Relaxed structures: Hg0.5625Cd0.4375S0.75Se0.25/Hg0.1875Cd0.8125Se on InP(001)

Each layer is strained to the substrate's lattice, and an alloy is one quasirandom cell.

Bulk Hg0.5625Cd0.4375S0.75Se0.25, strained in its (001) plane (7 Cd, 9 Hg, 12 S and 4 Se atoms), relaxed in r2SCAN+rVV10:
32
Lattice="8.3226 0 0 0 8.3226 0 0 0 12.1012" pbc="T T T"
Hg 0.043 0.012 0.655
Cd 4.098 0.073 0.74
Cd 8.321 4.155 0.728
Cd 4.166 4.088 0.807
S 2.057 0.01 2.238
S 6.271 4.134 2.229
S 2.055 4.153 2.219
Se 6.25 0.021 2.252
Hg 2.029 2.086 3.736
Hg 2.027 6.238 3.714
Cd 6.315 2.146 3.797
Hg 6.29 6.177 3.776
S 0.013 2.084 5.304
Se 4.165 2.11 5.307
S 0.016 6.231 5.31
Se 4.141 6.226 5.324
Hg 0 0 6.79
Hg 0.003 4.153 6.805
Hg 4.165 0.012 6.926
Cd 4.155 4.163 6.949
S 2.053 4.128 8.342
S 6.267 4.13 8.343
S 2.042 0.025 8.353
S 6.284 0.025 8.357
Cd 2.075 2.084 9.849
Hg 2.028 6.233 9.781
Hg 6.298 6.238 9.796
Cd 6.246 2.081 9.86
S 0.005 2.118 11.311
S 4.154 2.098 11.317
S 0.008 6.214 11.344
Se 4.156 6.225 11.36

Bulk Hg0.1875Cd0.8125Se, strained in its (001) plane (Hg0.1875Cd0.8125Se), relaxed in r2SCAN+rVV10:
{"group": "Pmm2", "cell": {"a": 8.323, "b": 8.323, "c": 12.943}, "sites": [["Cd", "1b", 0, 0.5, 0.0629], ["Cd", "1c", 0.5, 0, 0.0621], ["Cd", "1c", 0.5, 0, 0.5621], ["Cd", "1d", 0.5, 0.5, 0.0625], ["Cd", "1d", 0.5, 0.5, 0.5622], ["Cd", "4i", 0.2506, 0.25, 0.8128], ["Cd", "4i", 0.2511, 0.2506, 0.3122], ["Hg", "1a", 0, 0, 0.0625], ["Hg", "1a", 0, 0, 0.5628], ["Hg", "1b", 0, 0.5, 0.5628], ["Se", "2e", 0.2519, 0, 0.6884], ["Se", "2e", 0.252, 0, 0.1883], ["Se", "2f", 0.2502, 0.5, 0.1872], ["Se", "2f", 0.2519, 0.5, 0.6883], ["Se", "2g", 0, 0.2501, 0.4356], ["Se", "2g", 0, 0.2519, 0.9367], ["Se", "2h", 0.5, 0.2501, 0.9379], ["Se", "2h", 0.5, 0.2501, 0.4377]]}

A superlattice of the two layers (31 Cd, 17 Hg, 17 S and 31 Se atoms), relaxed in r2SCAN:
96
Lattice="8.3226 0 0 0 8.3226 0 0 0 37.5295" pbc="T T T"
Hg 0.042 0.001 0.657
Cd 4.097 0.005 0.728
Cd 4.166 4.155 0.802
Cd 8.32 4.167 0.76
Se 6.246 0.009 2.247
S 6.262 4.147 2.24
S 2.063 4.165 2.229
S 2.06 8.32 2.237
Hg 2.041 2.08 3.725
Hg 2.029 6.244 3.729
Cd 6.305 2.138 3.784
Hg 6.287 6.183 3.794
S 0.012 2.084 5.285
Se 4.166 2.111 5.305
S 0.016 6.231 5.321
Se 4.14 6.23 5.337
Hg 8.321 0.007 6.78
Hg 0.001 4.145 6.8
Hg 4.165 0.019 6.929
Cd 4.154 4.161 6.946
S 2.039 0.029 8.348
S 2.051 4.125 8.337
S 6.265 4.128 8.338
S 6.286 0.028 8.353
Cd 2.077 2.084 9.844
Hg 2.033 6.233 9.768
Hg 6.294 6.237 9.785
Cd 6.244 2.081 9.853
S 0.004 2.118 11.298
S 4.155 2.096 11.311
S 0.008 6.212 11.327
Se 4.156 6.227 11.353
Hg 0.036 0.008 12.733
Cd 4.101 0.072 12.834
Cd 8.322 4.155 12.812
Cd 4.169 4.09 12.896
S 2.051 0.016 14.319
Se 6.255 0.023 14.34
S 2.054 4.146 14.301
S 6.275 4.127 14.314
Hg 2.007 2.084 15.823
Hg 2.016 6.239 15.778
Cd 6.331 2.143 15.886
Hg 6.305 6.173 15.852
S 0.012 2.105 17.419
Se 4.164 2.093 17.376
S 0.022 6.22 17.39
Se 4.139 6.228 17.379
Cd 0.017 4.171 18.897
Hg -0.001 8.312 18.879
Cd 4.16 0.002 18.954
Cd 4.148 4.158 18.992
Se 2.072 -0.001 20.546
Se 6.271 4.164 20.533
Se 6.249 8.321 20.543
Se 2.055 4.163 20.561
Cd 6.247 2.086 22.142
Cd 6.246 6.238 22.147
Cd 2.077 2.078 22.154
Cd 2.08 6.246 22.156
Se 4.166 2.081 23.753
Se 8.32 2.08 23.754
Se 4.165 6.243 23.758
Se 8.321 6.243 23.755
Hg -0.001 0.001 25.395
Cd 4.163 0.002 25.362
Hg 0 4.161 25.394
Cd 4.163 4.161 25.362
Se 2.104 0.001 27.001
Se 6.22 0.001 27.002
Se 2.104 4.161 27.002
Se 6.22 4.161 27.003
Cd 2.083 2.08 28.608
Cd 6.239 2.079 28.607
Cd 2.084 6.244 28.606
Cd 6.238 6.244 28.605
Se 4.162 2.077 30.218
Se 8.322 2.093 30.209
Se 4.162 6.247 30.217
Se 8.322 6.23 30.204
Cd 4.161 0 31.825
Cd 4.168 4.162 31.814
Cd 8.316 4.163 31.832
Hg 0 8.321 31.839
Se 2.087 4.166 33.415
Se 6.235 4.166 33.437
Se 2.101 8.318 33.46
Se 6.221 8.32 33.461
Cd 2.096 2.099 35.034
Cd 2.108 6.223 35.048
Cd 6.226 2.088 35.05
Cd 6.214 6.236 35.063
Se 0.007 2.128 36.623
Se 0.006 6.2 36.621
Se 4.152 2.102 36.673
Se 4.153 6.22 36.692
